Relaxed surfaces of BaNaBr3 (Cmcm)

Miller indices refer to the conventional cell with roughly a = 4.5 Å, b = 14.1 Å, c = 10.3 Å. A slab's termination, or an adsorbate's site, needn't be the most stable one. Unless it was free, the lattice is the bulk crystal's, which may come from another functional.

A (130) slab (8 Ba, 24 Br and 8 Na atoms), relaxed in r2SCAN:
40
Lattice="9.6636 0 0 0 10.3418 0 0 0 27.011" pbc="T T F"
Br 9.168 7.756 7.612
Ba 6.047 7.756 8.209
Br 3.334 5.784 8.455
Br 3.334 9.729 8.455
Na 0.2 5.242 8.791
Na 0.2 10.271 8.791
Br 6.969 0.521 8.951
Br 6.969 4.65 8.951
Br 1.209 2.585 9.339
Ba 4.457 2.585 9.425
Ba 2.827 7.756 11.086
Br 6.053 7.756 11.348
Br 0.202 5.804 11.701
Br 0.202 9.709 11.701
Na 6.88 0.028 11.916
Na 6.88 5.143 11.916
Br 3.909 0.643 12.083
Br 3.909 4.528 12.083
Ba 1.279 2.585 12.605
Br 7.721 2.585 12.692
Br 2.971 7.756 14.319
Ba 9.413 7.756 14.406
Br 6.783 5.814 14.928
Br 6.783 9.699 14.928
Na 3.812 5.199 15.095
Na 3.812 10.314 15.095
Br 0.826 0.633 15.31
Br 0.826 4.538 15.31
Br 4.639 2.585 15.663
Ba 7.865 2.585 15.925
Ba 6.235 7.756 17.586
Br 9.483 7.756 17.672
Br 3.723 5.692 18.06
Br 3.723 9.821 18.06
Na 0.829 0.071 18.22
Na 0.829 5.1 18.22
Br 7.358 0.613 18.556
Br 7.358 4.558 18.556
Ba 4.645 2.585 18.802
Br 1.524 2.585 19.399

A (001) slab (8 Ba, 24 Br and 8 Na atoms), relaxed in r2SCAN:
40
Lattice="7.3043 0 0 -2.7403 8.5179 0 0 0 36.4836" pbc="T T F"
Na 3.897 8.41 8.117
Br 4.205 1.203 8.47
Br 2.921 5.828 8.534
Br 0.929 0.428 10.353
Br -0.365 4.463 10.357
Ba 2.672 3.251 10.505
Ba 1.009 7.343 10.675
Br 4.687 1.487 12.473
Br 3.346 5.804 12.5
Na 7.262 0.04 13.021
Na -1.329 4.203 13.008
Br 1.228 2.738 13.689
Br -0.244 6.976 13.752
Br 4.892 3.912 15.636
Ba 3.346 1.081 15.67
Ba 1.994 5.337 15.664
Br 3.507 8.19 15.652
Br 1.214 2.74 17.616
Br -0.155 7 17.629
Na 7.303 -0.001 18.249
Na -1.369 4.26 18.235
Br 4.72 1.518 18.867
Br 3.349 5.777 18.855
Br 1.042 0.347 20.848
Ba 2.588 3.178 20.813
Br -0.313 4.587 20.832
Ba 1.199 7.44 20.819
Br 3.437 5.8 22.731
Br 4.706 1.521 22.795
Na 7.263 0.056 23.475
Na -1.328 4.219 23.463
Br 1.247 2.772 24.01
Br -0.152 6.973 23.984
Ba 2.185 5.434 25.808
Ba 3.262 1.008 25.979
Br 5.005 3.831 26.13
Br 3.559 8.314 26.127
Br 1.729 3.056 28.014
Br 0.273 6.949 27.95
Na -0.704 4.367 28.366

A (010) slab (8 Ba, 24 Br and 8 Na atoms), relaxed in r2SCAN:
40
Lattice="8.9479 0 0 0 10.3418 0 0 0 29.7067" pbc="T T F"
Na 0 5.33 8.389
Na 4.474 10.183 8.389
Br 4.474 7.534 8.948
Br 0 7.978 8.948
Br 2.315 0.688 9.888
Br 6.633 0.688 9.888
Br 2.159 4.483 9.888
Br 6.789 4.483 9.888
Ba 2.237 7.756 11.268
Ba 6.711 7.756 11.268
Ba 0 2.488 11.456
Ba 4.474 2.683 11.456
Br 0 5.808 12.836
Br 4.474 5.799 12.84
Br 0 9.713 12.84
Br 4.474 9.704 12.836
Br 2.237 2.585 13.772
Br 6.711 2.585 13.772
Na 2.273 0 14.853
Na 6.675 0 14.853
Na 2.201 5.171 14.853
Na 6.747 5.171 14.853
Br 2.237 7.756 15.935
Br 6.711 7.756 15.935
Br 0 0.628 16.867
Br 4.474 0.638 16.871
Br 0 4.533 16.871
Br 4.474 4.542 16.867
Ba 4.474 7.659 18.25
Ba 0 7.854 18.25
Ba 2.237 2.585 18.438
Ba 6.711 2.585 18.438
Br 2.159 5.859 19.819
Br 6.789 5.859 19.819
Br 2.315 9.654 19.819
Br 6.633 9.654 19.819
Br 0 2.364 20.759
Br 4.474 2.807 20.759
Na 4.474 0.159 21.318
Na 0 5.012 21.318
